Relaxed crystal structures

V4H7 (P-43m), relaxed in r2SCAN:
{"group": "P-43m", "cell": {"a": 4.149}, "sites": [["V", "4e", 0.2531, 0.2531, 0.2531], ["H", "1a", 0, 0, 0], ["H", "3c", 0, 0.5, 0.5], ["H", "3d", 0.5, 0, 0]]}

Na3AlH6 (Fm-3m), relaxed in r2SCAN:
{"group": "Fm-3m", "cell": {"a": 7.687}, "sites": [["Al", "4a", 0, 0, 0], ["Na", "4b", 0.5, 0.5, 0.5], ["Na", "8c", 0.25, 0.25, 0.25], ["H", "24e", 0.2257, 0, 0]]}

Li2BeH4 (Fd-3m), relaxed in r2SCAN:
{"group": "Fd-3m", "origin": 2, "cell": {"a": 7.441}, "sites": [["Be", "8a", 0.125, 0.125, 0.125], ["Li", "16d", 0.5, 0.5, 0.5], ["H", "32e", 0.2405, 0.2405, 0.2405]]}

Li2BeH4 (Fd-3m), relaxed in r2SCAN:
{"group": "Fd-3m", "origin": 2, "cell": {"a": 10.079}, "sites": [["Be", "8a", 0.125, 0.125, 0.125], ["Li", "16c", 0, 0, 0], ["H", "32e", 0.2052, 0.2052, 0.2052]]}

Li3BeH5 (P-43m), relaxed in r2SCAN:
{"group": "P-43m", "cell": {"a": 4.204}, "sites": [["Be", "1a", 0, 0, 0], ["H", "1b", 0.5, 0.5, 0.5], ["Li", "3c", 0, 0.5, 0.5], ["H", "4e", 0.1931, 0.1931, 0.1931]]}

Li4Al3H13 (I-43m), relaxed in r2SCAN:
{"group": "I-43m", "cell": {"a": 7.795}, "sites": [["H", "2a", 0, 0, 0], ["Li", "8c", 0.1444, 0.1444, 0.1444], ["Al", "6b", 0, 0.5, 0.5], ["H", "24g", 0.118, 0.118, 0.3762]]}

Li4Al3H13 (P-43m), relaxed in r2SCAN:
{"group": "P-43m", "cell": {"a": 7.691}, "sites": [["H", "1a", 0, 0, 0], ["Li", "4e", 0.1476, 0.1476, 0.1476], ["Al", "3d", 0.5, 0, 0], ["H", "12i", 0.1213, 0.1213, 0.3796]]}

NH3 (P213), relaxed in r2SCAN:
{"group": "P2_13", "cell": {"a": 5.008}, "sites": [["N", "4a", 0.2086, 0.2086, 0.2086], ["H", "12b", 0.374, 0.2719, 0.1087]]}

NH4H (F-43m), relaxed in r2SCAN:
{"group": "F-43m", "cell": {"a": 6.073}, "sites": [["N", "4a", 0, 0, 0], ["H", "4c", 0.25, 0.25, 0.25], ["H", "16e", 0.1003, 0.1003, 0.1003]]}

Li3BeH5 (Fm-3m), relaxed in r2SCAN:
{"group": "Fm-3m", "cell": {"a": 8.493}, "sites": [["H", "4a", 0, 0, 0], ["H", "4b", 0.5, 0.5, 0.5], ["Be", "8c", 0.25, 0.25, 0.25], ["Li", "24e", 0.2249, 0, 0], ["H", "32f", 0.1538, 0.1538, 0.1538]]}

Li2BeH4 (F-43m), relaxed in r2SCAN:
{"group": "F-43m", "cell": {"a": 8.27}, "sites": [["Be", "4c", 0.25, 0.25, 0.25], ["Be", "4d", 0.75, 0.75, 0.75], ["Li", "16e", 0.1123, 0.1123, 0.1123], ["H", "16e", 0.3462, 0.3462, 0.3462], ["H", "16e", 0.8607, 0.8607, 0.8607]]}

BeH2 (I-43m), relaxed in r2SCAN:
{"group": "I-43m", "cell": {"a": 7.137}, "sites": [["Be", "12d", 0.25, 0.5, 0], ["H", "24g", 0.144, 0.144, 0.4113]]}
